Relaxed structures: amorphous ErTaO4 on 4H-SiC

The learned potential PET-MAD made the insulator by melting and quenching. DFT then relaxed each cell, the stacks only partly.

A periodic stack with two interfaces, and hydrogen caps where the channel is cut (C120Er15H24O72Si120Ta15), relaxed in r2SCAN:
366
Lattice="9.2284 5.328 0 -9.2284 5.328 0 0 0 43.898" pbc="T T T"
Si 4.638 7.972 0.037
Si -3.054 5.324 0.089
Si 6.177 5.326 0.069
Si -1.549 7.959 0.075
C 0.02 1.794 0.586
C -7.686 4.446 0.566
C -4.612 4.431 0.612
C 1.571 4.438 0.586
C 4.633 4.42 0.615
C -6.127 7.107 0.617
C 0 7.096 0.633
C 3.067 7.11 0.599
C -1.518 9.755 0.626
C -3.051 1.774 0.658
C -1.522 4.448 0.654
C -3.081 7.101 0.672
Si -3.069 1.777 2.525
Si 0.007 1.779 2.492
Si -7.689 4.44 2.486
Si -4.618 4.436 2.513
Si -1.533 4.44 2.523
Si 1.545 4.438 2.497
Si 4.613 4.433 2.516
Si -6.148 7.104 2.508
Si -3.08 7.104 2.542
Si 0.001 7.101 2.514
Si 3.07 7.106 2.502
Si -1.531 9.766 2.52
C -1.538 0.888 3.142
C 1.538 0.888 3.142
C -6.152 3.552 3.142
C -3.076 3.552 3.142
C 0 3.552 3.142
C 3.076 3.552 3.142
C 6.152 3.552 3.142
C -4.614 6.216 3.142
C -1.538 6.216 3.142
C 1.538 6.216 3.142
C 4.614 6.216 3.142
C 0 8.88 3.142
Si -1.538 0.888 5.036
Si 1.538 0.888 5.036
Si -6.152 3.552 5.036
Si -3.076 3.552 5.036
Si 0 3.552 5.036
Si 3.076 3.552 5.036
Si 6.152 3.552 5.036
Si -4.614 6.216 5.036
Si -1.538 6.216 5.036
Si 1.538 6.216 5.036
Si 4.614 6.216 5.036
Si 0 8.88 5.036
C -3.076 1.776 5.666
C 0 1.776 5.666
C 3.076 1.776 5.666
C -7.69 4.44 5.666
C -4.614 4.44 5.666
C -1.538 4.44 5.666
C 1.538 4.44 5.666
C 4.614 4.44 5.666
C 7.69 4.44 5.666
C -3.076 7.104 5.666
C 0 7.104 5.666
C 3.076 7.104 5.666
Si -3.076 1.776 7.554
Si 0 1.776 7.554
Si 3.076 1.776 7.554
Si -7.69 4.44 7.554
Si -4.614 4.44 7.554
Si -1.538 4.44 7.554
Si 1.538 4.44 7.554
Si 4.614 4.44 7.554
Si 7.69 4.44 7.554
Si -3.076 7.104 7.554
Si 0 7.104 7.554
Si 3.076 7.104 7.554
C 0 0 8.178
C -4.614 2.664 8.178
C -1.538 2.664 8.178
C 1.538 2.664 8.178
C 4.614 2.664 8.178
C -6.152 5.328 8.178
C -3.076 5.328 8.178
C 0 5.328 8.178
C 3.076 5.328 8.178
C 6.152 5.328 8.178
C -1.538 7.992 8.178
C 1.538 7.992 8.178
Si 0 0 10.071
Si -4.614 2.664 10.071
Si -1.538 2.664 10.071
Si 1.538 2.664 10.071
Si 4.614 2.664 10.071
Si -6.152 5.328 10.071
Si -3.076 5.328 10.071
Si 0 5.328 10.071
Si 3.076 5.328 10.071
Si 6.152 5.328 10.071
Si -1.538 7.992 10.071
Si 1.538 7.992 10.071
C -3.076 1.776 10.702
C 0 1.776 10.702
C 3.076 1.776 10.702
C -7.69 4.44 10.702
C -4.614 4.44 10.702
C -1.538 4.44 10.702
C 1.538 4.44 10.702
C 4.614 4.44 10.702
C 7.69 4.44 10.702
C -3.076 7.104 10.702
C 0 7.104 10.702
C 3.076 7.104 10.702
H -3.076 1.776 11.772
H 0 1.776 11.772
H 3.076 1.776 11.772
H -7.69 4.44 11.772
H -4.614 4.44 11.772
H -1.538 4.44 11.772
H 1.538 4.44 11.772
H 4.614 4.44 11.772
H 7.69 4.44 11.772
H -3.076 7.104 11.772
H 0 7.104 11.772
H 3.076 7.104 11.772
H -3.076 1.776 15.632
H 0 1.776 15.632
H 3.076 1.776 15.632
H -7.69 4.44 15.632
H -4.614 4.44 15.632
H -1.538 4.44 15.632
H 1.538 4.44 15.632
H 4.614 4.44 15.632
H 7.69 4.44 15.632
H -3.076 7.104 15.632
H 0 7.104 15.632
H 3.076 7.104 15.632
C -3.076 1.776 16.702
C 0 1.776 16.702
C 3.076 1.776 16.702
C -7.69 4.44 16.702
C -4.614 4.44 16.702
C -1.538 4.44 16.702
C 1.538 4.44 16.702
C 4.614 4.44 16.702
C 7.69 4.44 16.702
C -3.076 7.104 16.702
C 0 7.104 16.702
C 3.076 7.104 16.702
Si 0 0 17.333
Si -4.614 2.664 17.333
Si -1.538 2.664 17.333
Si 1.538 2.664 17.333
Si 4.614 2.664 17.333
Si -6.152 5.328 17.333
Si -3.076 5.328 17.333
Si 0 5.328 17.333
Si 3.076 5.328 17.333
Si 6.152 5.328 17.333
Si -1.538 7.992 17.333
Si 1.538 7.992 17.333
C 0 0 19.227
C -4.614 2.664 19.227
C -1.538 2.664 19.227
C 1.538 2.664 19.227
C 4.614 2.664 19.227
C -6.152 5.328 19.227
C -3.076 5.328 19.227
C 0 5.328 19.227
C 3.076 5.328 19.227
C 6.152 5.328 19.227
C -1.538 7.992 19.227
C 1.538 7.992 19.227
Si -3.076 1.776 19.85
Si 0 1.776 19.85
Si 3.076 1.776 19.85
Si -7.69 4.44 19.85
Si -4.614 4.44 19.85
Si -1.538 4.44 19.85
Si 1.538 4.44 19.85
Si 4.614 4.44 19.85
Si 7.69 4.44 19.85
Si -3.076 7.104 19.85
Si 0 7.104 19.85
Si 3.076 7.104 19.85
C -3.076 1.776 21.738
C 0 1.776 21.738
C 3.076 1.776 21.738
C -7.69 4.44 21.738
C -4.614 4.44 21.738
C -1.538 4.44 21.738
C 1.538 4.44 21.738
C 4.614 4.44 21.738
C 7.69 4.44 21.738
C -3.076 7.104 21.738
C 0 7.104 21.738
C 3.076 7.104 21.738
Si -1.538 0.888 22.369
Si 1.538 0.888 22.369
Si -6.152 3.552 22.369
Si -3.076 3.552 22.369
Si 0 3.552 22.369
Si 3.076 3.552 22.369
Si 6.152 3.552 22.369
Si -4.614 6.216 22.369
Si -1.538 6.216 22.369
Si 1.538 6.216 22.369
Si 4.614 6.216 22.369
Si 0 8.88 22.369
C -1.538 0.888 24.262
C 1.538 0.888 24.262
C -6.152 3.552 24.262
C -3.076 3.552 24.262
C 0 3.552 24.262
C 3.076 3.552 24.262
C 6.152 3.552 24.262
C -4.614 6.216 24.262
C -1.538 6.216 24.262
C 1.538 6.216 24.262
C 4.614 6.216 24.262
C 0 8.88 24.262
Si -3.074 1.776 24.905
Si -0.001 1.77 24.875
Si -4.615 4.442 24.894
Si -1.541 4.435 24.897
Si 1.53 4.442 24.895
Si 4.615 4.444 24.903
Si 7.687 4.444 24.912
Si -6.154 7.1 24.884
Si -3.08 7.105 24.881
Si -0.006 7.101 24.909
Si 3.078 7.104 24.889
Si 1.533 9.767 24.876
C 0.004 1.762 26.749
C 1.516 9.759 26.747
C -3.073 1.785 26.802
C 3.058 1.768 26.775
C -1.553 4.428 26.801
C 1.505 4.443 26.789
C 4.598 4.448 26.802
C -4.623 4.453 26.782
C 7.674 4.458 26.833
C -3.099 7.109 26.751
C -0.03 7.101 26.831
C 3.071 7.107 26.76
Si -1.506 2.644 27.401
Si -4.629 2.678 27.42
Si 1.526 2.661 27.361
Si 4.585 2.66 27.363
Si -9.218 5.33 27.395
Si -6.178 5.309 27.386
Si -3.088 5.341 27.384
Si -0.032 5.318 27.429
Si 3.037 5.345 27.417
Si -1.592 7.999 27.436
Si 1.541 7.981 27.362
Si 6.118 5.355 27.462
O 1.433 2.569 29.001
O -4.583 2.711 29.022
O -6.314 5.193 29.008
O 2.968 5.336 29.016
O -3.038 5.489 29.032
O -4.677 7.943 29.025
O 1.596 8.056 29.001
O -1.316 2.543 29.06
O -0.152 5.269 29.098
O -9.139 5.37 29.099
O 6.071 5.43 29.132
O -1.8 8.043 29.053
Ta 1.839 9.457 30.246
Ta -3.444 6.966 30.285
Ta 0.31 1.836 30.371
Er -3.133 2.217 30.401
Er 7.605 4.408 30.51
Er 4.179 4.514 30.46
Ta -0.85 5.034 30.832
O -3.408 8.655 31.109
O -1.251 1.171 31.246
O -7.638 6.037 31.221
O 0.26 8.897 31.215
O -2.236 3.964 31.303
O -1.751 6.646 31.344
O 0.395 3.48 31.453
O -4.613 6.22 31.451
O -6.2 3.704 31.576
O 5.295 5.967 31.794
O 3.009 3.94 32.242
O 0.394 5.86 32.227
Er -6.08 5.492 32.762
O -1.83 9.547 32.856
Er -0.468 7.886 32.98
Ta 1.524 4.559 33.069
Ta 6.191 5.59 33.447
O -2.229 4.923 34.077
O -3.406 2.051 34.185
O -7.573 6.158 34.162
O 0.853 8.98 34.206
O 2.143 5.77 34.362
O -4.836 6.606 34.41
O -1.278 0.772 34.541
O 0.72 3.536 34.461
O 4.944 4.924 34.576
Er -1.493 2.998 34.723
Ta -3.061 6.28 34.958
O -1.802 7.614 34.98
Ta 0.26 10.492 35.125
Er 3.925 6.771 35.394
Er 2.615 2.046 35.677
O -4.931 3.69 35.804
Er 0.946 5.173 36.34
O 0.875 1.058 36.534
O -1.018 3.848 36.597
O 1.957 7.125 36.589
O -0.252 9.435 36.707
O 2.601 3.904 36.776
O -3.135 5.88 36.796
Ta -4.778 4.678 37.323
O -5.85 6.18 37.255
O 5.355 3.365 37.399
O 4.144 6.139 37.502
Er -1.719 8.106 37.548
O -0.613 6.163 37.728
Ta 3.97 4.254 38.194
O -6.155 3.826 38.332
Er -8.107 5.079 38.255
Ta -1.502 4.566 38.35
Ta 2.479 7.22 38.418
O -3.377 3.928 38.493
O 1.949 5.441 38.877
O -0.462 3.431 39.29
O 0.957 7.982 39.352
O 8.597 5.153 39.457
O 3.242 3.07 39.585
O 5.017 4.83 39.748
O -2.117 8.07 39.747
O 1.617 0.976 39.983
O -2.064 5.497 40.058
O 3.559 7.173 40.1
O -2.87 1.874 40.248
O -4.561 6.152 40.201
Er -0.602 1.68 40.68
Er -3.607 3.899 40.823
Ta -6.235 7.055 40.937
Er -0.312 8.97 40.913
Er 1.581 6.054 41.05
Ta 5.018 6.164 41.013
Ta -2.956 6.95 40.994
O 1.753 2.602 42.201
O 3.279 5.418 42.221
O 9.104 5.374 42.229
O -6.088 5.492 42.225
O -4.494 7.832 42.186
O 1.333 7.934 42.199
O -1.564 2.811 42.26
O 0.095 5.317 42.266
O 6.128 5.319 42.327
O -3.048 5.402 42.341
O -1.695 7.857 42.302
O 4.734 7.891 42.298
Si 1.507 7.992 43.843
Si -0.004 0.023 43.863
Si -1.53 2.699 43.867
Si 1.577 2.663 43.871
Si -6.139 5.34 43.856
Si 0.007 5.318 43.875
Si 3.124 5.333 43.89
Si -4.584 7.973 43.881

A periodic stack with two interfaces, and hydrogen caps where the channel is cut (C120Er15H24O72Si120Ta15), relaxed in r2SCAN:
366
Lattice="9.2284 5.328 0 -9.2284 5.328 0 0 0 44.2449" pbc="T T T"
Si -4.615 2.678 0.036
Si -1.529 2.677 0.026
Si 1.546 2.677 -0.003
Si 0.01 5.335 0.024
Si 3.101 5.349 0.02
Si 6.155 5.341 0.04
C -3.066 1.793 0.636
C 0.007 1.785 0.607
C -1.531 4.449 0.622
C 4.625 4.447 0.622
C -7.701 4.462 0.582
C -4.598 4.468 0.565
C 1.555 4.453 0.605
C -6.159 7.099 0.573
C -3.069 7.128 0.61
C 0.024 7.105 0.607
C 3.074 7.124 0.616
C -1.536 9.764 0.599
Si -3.074 1.78 2.526
Si 0.005 1.774 2.512
Si -7.692 4.445 2.484
Si -4.613 4.449 2.487
Si -1.54 4.441 2.517
Si 1.543 4.443 2.514
Si 4.618 4.439 2.513
Si -6.156 7.097 2.485
Si -3.076 7.107 2.503
Si 0.007 7.103 2.504
Si 3.072 7.109 2.508
Si -1.537 9.762 2.509
C -1.538 0.888 3.142
C 1.538 0.888 3.142
C -6.152 3.552 3.142
C -3.076 3.552 3.142
C 0 3.552 3.142
C 3.076 3.552 3.142
C 6.152 3.552 3.142
C -4.614 6.216 3.142
C -1.538 6.216 3.142
C 1.538 6.216 3.142
C 4.614 6.216 3.142
C 0 8.88 3.142
Si -1.538 0.888 5.036
Si 1.538 0.888 5.036
Si -6.152 3.552 5.036
Si -3.076 3.552 5.036
Si 0 3.552 5.036
Si 3.076 3.552 5.036
Si 6.152 3.552 5.036
Si -4.614 6.216 5.036
Si -1.538 6.216 5.036
Si 1.538 6.216 5.036
Si 4.614 6.216 5.036
Si 0 8.88 5.036
C -3.076 1.776 5.666
C 0 1.776 5.666
C 3.076 1.776 5.666
C -7.69 4.44 5.666
C -4.614 4.44 5.666
C -1.538 4.44 5.666
C 1.538 4.44 5.666
C 4.614 4.44 5.666
C 7.69 4.44 5.666
C -3.076 7.104 5.666
C 0 7.104 5.666
C 3.076 7.104 5.666
Si -3.076 1.776 7.554
Si 0 1.776 7.554
Si 3.076 1.776 7.554
Si -7.69 4.44 7.554
Si -4.614 4.44 7.554
Si -1.538 4.44 7.554
Si 1.538 4.44 7.554
Si 4.614 4.44 7.554
Si 7.69 4.44 7.554
Si -3.076 7.104 7.554
Si 0 7.104 7.554
Si 3.076 7.104 7.554
C 0 0 8.178
C -4.614 2.664 8.178
C -1.538 2.664 8.178
C 1.538 2.664 8.178
C 4.614 2.664 8.178
C -6.152 5.328 8.178
C -3.076 5.328 8.178
C 0 5.328 8.178
C 3.076 5.328 8.178
C 6.152 5.328 8.178
C -1.538 7.992 8.178
C 1.538 7.992 8.178
Si 0 0 10.071
Si -4.614 2.664 10.071
Si -1.538 2.664 10.071
Si 1.538 2.664 10.071
Si 4.614 2.664 10.071
Si -6.152 5.328 10.071
Si -3.076 5.328 10.071
Si 0 5.328 10.071
Si 3.076 5.328 10.071
Si 6.152 5.328 10.071
Si -1.538 7.992 10.071
Si 1.538 7.992 10.071
C -3.076 1.776 10.702
C 0 1.776 10.702
C 3.076 1.776 10.702
C -7.69 4.44 10.702
C -4.614 4.44 10.702
C -1.538 4.44 10.702
C 1.538 4.44 10.702
C 4.614 4.44 10.702
C 7.69 4.44 10.702
C -3.076 7.104 10.702
C 0 7.104 10.702
C 3.076 7.104 10.702
H -3.076 1.776 11.772
H 0 1.776 11.772
H 3.076 1.776 11.772
H -7.69 4.44 11.772
H -4.614 4.44 11.772
H -1.538 4.44 11.772
H 1.538 4.44 11.772
H 4.614 4.44 11.772
H 7.69 4.44 11.772
H -3.076 7.104 11.772
H 0 7.104 11.772
H 3.076 7.104 11.772
H -3.076 1.776 15.632
H 0 1.776 15.632
H 3.076 1.776 15.632
H -7.69 4.44 15.632
H -4.614 4.44 15.632
H -1.538 4.44 15.632
H 1.538 4.44 15.632
H 4.614 4.44 15.632
H 7.69 4.44 15.632
H -3.076 7.104 15.632
H 0 7.104 15.632
H 3.076 7.104 15.632
C -3.076 1.776 16.702
C 0 1.776 16.702
C 3.076 1.776 16.702
C -7.69 4.44 16.702
C -4.614 4.44 16.702
C -1.538 4.44 16.702
C 1.538 4.44 16.702
C 4.614 4.44 16.702
C 7.69 4.44 16.702
C -3.076 7.104 16.702
C 0 7.104 16.702
C 3.076 7.104 16.702
Si 0 0 17.333
Si -4.614 2.664 17.333
Si -1.538 2.664 17.333
Si 1.538 2.664 17.333
Si 4.614 2.664 17.333
Si -6.152 5.328 17.333
Si -3.076 5.328 17.333
Si 0 5.328 17.333
Si 3.076 5.328 17.333
Si 6.152 5.328 17.333
Si -1.538 7.992 17.333
Si 1.538 7.992 17.333
C 0 0 19.227
C -4.614 2.664 19.227
C -1.538 2.664 19.227
C 1.538 2.664 19.227
C 4.614 2.664 19.227
C -6.152 5.328 19.227
C -3.076 5.328 19.227
C 0 5.328 19.227
C 3.076 5.328 19.227
C 6.152 5.328 19.227
C -1.538 7.992 19.227
C 1.538 7.992 19.227
Si -3.076 1.776 19.85
Si 0 1.776 19.85
Si 3.076 1.776 19.85
Si -7.69 4.44 19.85
Si -4.614 4.44 19.85
Si -1.538 4.44 19.85
Si 1.538 4.44 19.85
Si 4.614 4.44 19.85
Si 7.69 4.44 19.85
Si -3.076 7.104 19.85
Si 0 7.104 19.85
Si 3.076 7.104 19.85
C -3.076 1.776 21.738
C 0 1.776 21.738
C 3.076 1.776 21.738
C -7.69 4.44 21.738
C -4.614 4.44 21.738
C -1.538 4.44 21.738
C 1.538 4.44 21.738
C 4.614 4.44 21.738
C 7.69 4.44 21.738
C -3.076 7.104 21.738
C 0 7.104 21.738
C 3.076 7.104 21.738
Si -1.538 0.888 22.369
Si 1.538 0.888 22.369
Si -6.152 3.552 22.369
Si -3.076 3.552 22.369
Si 0 3.552 22.369
Si 3.076 3.552 22.369
Si 6.152 3.552 22.369
Si -4.614 6.216 22.369
Si -1.538 6.216 22.369
Si 1.538 6.216 22.369
Si 4.614 6.216 22.369
Si 0 8.88 22.369
C -1.538 0.888 24.262
C 1.538 0.888 24.262
C -6.152 3.552 24.262
C -3.076 3.552 24.262
C 0 3.552 24.262
C 3.076 3.552 24.262
C 6.152 3.552 24.262
C -4.614 6.216 24.262
C -1.538 6.216 24.262
C 1.538 6.216 24.262
C 4.614 6.216 24.262
C 0 8.88 24.262
Si -0.003 1.775 24.918
Si 3.072 1.78 24.887
Si -4.616 4.43 24.884
Si -1.534 4.44 24.924
Si 1.535 4.436 24.886
Si 4.622 4.429 24.893
Si -3.076 7.104 24.891
Si -0.005 7.098 24.923
Si 3.074 7.107 24.901
Si 6.151 7.099 24.898
Si -1.533 9.767 24.914
Si 1.533 9.76 24.904
C -0.011 1.779 26.834
C 3.058 1.774 26.773
C -4.626 4.407 26.764
C 1.542 4.428 26.771
C 4.632 4.403 26.781
C -3.081 7.088 26.766
C -0.018 7.081 26.849
C 3.062 7.094 26.808
C 6.141 7.085 26.781
C 1.53 9.747 26.801
C -1.525 9.761 26.807
C -1.533 4.431 26.873
Si -6.16 5.321 27.331
Si 3.103 5.3 27.328
Si 1.535 2.668 27.424
Si -3.112 5.321 27.39
Si 6.162 5.312 27.435
Si -4.617 7.942 27.422
Si -1.573 7.992 27.444
Si 4.611 7.955 27.428
Si -1.574 2.631 27.451
Si 0.039 5.297 27.485
Si 1.515 7.979 27.468
Si 0.007 10.65 27.485
O 3.111 5.205 28.974
O -3.334 5.326 29.013
O -6.114 5.413 28.98
O 0.117 0.069 29.096
O -1.743 2.586 29.101
O 1.572 2.796 29.102
O 6.149 5.29 29.054
O -4.582 7.803 29.067
O 1.448 7.944 29.117
O 4.616 7.89 29.084
O -1.672 8.003 29.092
O 0.272 5.262 29.169
Ta 1.986 4.472 30.294
Ta -4.714 5.718 30.329
Er 5.85 3.706 30.386
Er -0.248 7.106 30.45
Er 1.215 0.99 30.601
Ta -3.006 2.516 30.559
Er 2.956 8.081 30.71
O -4.143 3.99 31.071
O 1.727 6.063 31.241
O -6.464 4.812 31.323
O -3.362 6.728 31.289
O -5.916 7.073 31.26
O 3.68 4.296 31.408
O 5.393 6.443 31.472
O 1.226 3.242 31.738
O -1.76 2.965 31.885
O 0.858 8.376 31.944
O -1.774 8.527 31.948
O -1.05 5.917 32.228
O 0.008 0.264 32.444
Ta 3.27 2.822 32.838
O 3.345 7.928 32.919
Er -0.394 4.022 33.023
Er 3.923 5.973 33.07
Ta -2.547 6.819 33.074
Ta -0.271 9.222 33.086
O -4.155 8.167 33.332
Er -6.361 4.61 33.501
O -4.133 5.494 33.634
O 2.591 4.264 33.983
O 2.558 1.58 34.103
O -1.503 7.985 34.337
O -1.91 5.44 34.617
O 0.98 9.316 34.626
O 4.691 6.089 35.081
O 0.011 3.164 35.156
Ta -3.706 4.748 35.384
O -5.51 4.259 35.581
Er 2.121 2.997 35.81
O -2.758 3.211 36.082
Er -1.402 6.943 36.309
O -3.635 6.034 36.714
Er 1.768 8.93 36.706
Ta -0.949 3.151 36.777
Ta 4.177 6.056 36.831
O 2.734 4.871 36.953
O 0.594 7.178 36.979
O -6.991 6.372 37.106
O -0.966 4.939 37.447
O 3.378 7.616 37.376
O -0.884 1.451 37.63
O -2.211 8.445 37.593
O 0.886 3.179 37.726
O 5.499 5.323 37.952
Er 0.949 5.536 38.389
Er -5.163 6.077 38.386
Ta 0.906 1.198 38.55
O 1.088 9.969 38.68
O 4.416 2.753 38.879
Ta 6.055 3.753 38.988
O 2.299 1.428 39.81
O -5.017 4.608 39.883
O 7.432 4.704 40.122
O 0.045 6.785 40.071
O -2.686 7.373 40.145
O -0.298 1.903 40.335
O 1.416 4.214 40.258
O 3.158 7.29 40.339
O 4.634 4.726 40.396
O -1.461 4.578 40.516
O 6.069 7.114 40.616
Er 2.251 9.295 40.932
Er 3.3 3.064 40.986
Er -3.504 3.929 41.166
Ta -1.388 6.577 41.184
Ta 7.613 6.071 41.338
Ta 4.327 6.325 41.323
Ta 0.052 3.635 41.357
O -6.182 5.22 42.499
O -1.465 2.657 42.578
O 4.544 2.672 42.593
O 1.43 2.829 42.561
O -0.06 5.22 42.591
O 3.21 5.379 42.608
O 8.981 5.421 42.555
O -2.877 5.453 42.563
O 6.186 5.51 42.621
O -1.392 7.858 42.597
O 4.635 7.944 42.619
O 1.553 8.11 42.553
Si -6.162 5.321 44.119
Si -0.013 0.008 44.218
Si 4.613 2.667 44.192
Si -3.044 5.378 44.209
Si -1.514 7.978 44.237
Si 1.542 8.024 44.155
